Triclinic Cd4FeOTe3Se from first principles

This crystal was modelled from Cd4FeOSe4 (I-4; itself a constructed crystal) by replacing 75% of the Se by Te in an ordered pattern. The last r2SCAN run on this cell left a force of 0.12 eV/Å, so it isn't at rest in the electronic state that this run found.

The geometry is from r2SCAN (VASP, 520 eV cutoff). Values from PBEsol (VASP) and the machine-learned potential SevenNet-l3i5 follow a separate relaxation.

Computing times, on virtual CPUs of a shared Intel Xeon server
Method | k-points | One run
r2SCAN (VASP) | 6×6×6 | not given
PBEsol (VASP) | 6×6×6 | not given
SCAN+rVV10 (VASP) | 6×6×6 | not given
SevenNet-l3i5 | n/a | under 1 s on 1 CPU
PBEsol+DMFT (w2dynamics) | 6×6×6 | 25 min on 8 CPUs
One run is the wall time to compute the 10-atom cell from scratch, at fixed geometry with those k-points, plus any analysis of its bands, orbitals and charges, which differs between methods. DMFT's k-points and times are for primitive cells, which can have fewer atoms, and one run covers its bands and all the iterations of its loop.

The spins were started parallel, and another order may lie lower. The k-mesh alone can make changes of about 3% in the density of states, so its trend here is hardly resolved. A review of the runs doubts the density of states and band gap from r2SCAN (VASP) and SCAN+rVV10 (VASP), as the run may have ended in a false, metastable or unconverged electronic or spin state.

data_Cd4FeOTe3Se
_symmetry_space_group_name_H-M 'P1'
_symmetry_Int_Tables_number 1
_cell_length_a 6.158
_cell_length_b 7.396
_cell_length_c 7.399
_cell_angle_alpha 80.23
_cell_angle_beta 65.59
_cell_angle_gamma 65.54
loop_
_atom_site_label
_atom_site_fract_x
_atom_site_fract_y
_atom_site_fract_z
O1 0.747 0.5021 0.5069
Fe1 0.9974 0.9932 0.9775
Te1 0.5651 0.1028 0.2958
Te2 0.1469 0.2943 0.8907
Se1 0.9625 0.894 0.6978
Te3 0.3292 0.7087 0.1071
Cd1 0.7827 0.6011 0.7588
Cd2 0.4509 0.7599 0.4245
Cd3 0.1216 0.4096 0.247
Cd4 0.6467 0.2342 0.5939

Property | r2SCAN | PBEsol | SevenNet-l3i5
Formation energy (eV/atom) | −0.551 | −0.358 | n/a
Spin moment per atom (μB) | 0.40 | 0.40 | n/a
Volume per atom (Å³) | 27.93 | 27.04 | 28.68
Bulk modulus (GPa) | n/a | n/a | 38

It has no band gap in r2SCAN, and the states at the Fermi level are mainly Fe d. Dynamical mean-field theory (PBEsol+DMFT in w2dynamics; U = 7.2 eV and J = 0.82 eV on Fe d; a static U of 8 eV on O p and 3 eV on Se p and 2 eV on Te p) describes the paramagnet at 600 K. Such results depend on U and J, and some true Mott insulators stay metals. The paramagnet is a bad metal, in which d electrons of Fe scatter too strongly to form quasiparticles, so it has no mass enhancement. It has unscreened d moments of up to 3.2 μB.

At 0 K, SevenNet-l3i5 finds no imaginary vibration in a supercell of 80 atoms. Its r2SCAN energy of mixing from Cd4FeOSe4 and Cd4FeOTe4 in the I-4 structure is +6 meV/atom.